Relaxed structures: Al4S4TeSe

In Al4S4TeSe, every Al atom was replaced by Sc, Ga or In. Each began in the structure of Al4S4TeSe, and the atoms and the lattice relaxed within its symmetry.

Sc4S4TeSe (Imm2), unstable to distortion according to a learned potential, relaxed in PBEsol:
{"group": "Imm2", "cell": {"a": 7.054, "b": 7.094, "c": 11.668}, "sites": [["S", "4c", 0.2475, 0.5, 0.7191], ["S", "4d", 0, 0.245, 0.967], ["Sc", "4c", 0.2368, 0, 0.0078], ["Sc", "4d", 0, 0.2678, 0.7578], ["Se", "2b", 0, 0.5, 0.3631], ["Te", "2a", 0, 0, 0.5878]]}

In4S4TeSe (Imm2), relaxed in PBEsol:
{"group": "Imm2", "cell": {"a": 7.359, "b": 7.509, "c": 11.147}, "sites": [["In", "4c", 0.2325, 0, 0.0033], ["In", "4d", 0, 0.2704, 0.7514], ["S", "4c", 0.2492, 0.5, 0.7248], ["S", "4d", 0, 0.2445, 0.9727], ["Se", "2b", 0, 0.5, 0.361], ["Te", "2a", 0, 0, 0.589]]}

Ga4S4TeSe (Imm2), held on the lattice of Al4S4TeSe, relaxed in r2SCAN:
{"group": "Imm2", "cell": {"a": 6.891, "b": 7.091, "c": 10.306}, "sites": [["Ga", "4c", 0.2279, 0, 0.002], ["Ga", "4d", 0, 0.2768, 0.7513], ["S", "4c", 0.2467, 0.5, 0.7234], ["S", "4d", 0, 0.241, 0.972], ["Se", "2b", 0, 0.5, 0.3638], ["Te", "2a", 0, 0, 0.5931]]}

Ga4S4TeSe (Imm2), held on the lattice of Al4S4TeSe, relaxed in PBEsol:
{"group": "Imm2", "cell": {"a": 6.836, "b": 7.011, "c": 10.195}, "sites": [["Ga", "4c", 0.2283, 0, 0.0022], ["Ga", "4d", 0, 0.2759, 0.751], ["S", "4c", 0.2499, 0, 0.2258], ["S", "4d", 0, 0.2447, 0.9741], ["Se", "2b", 0, 0.5, 0.3602], ["Te", "2a", 0, 0, 0.588]]}
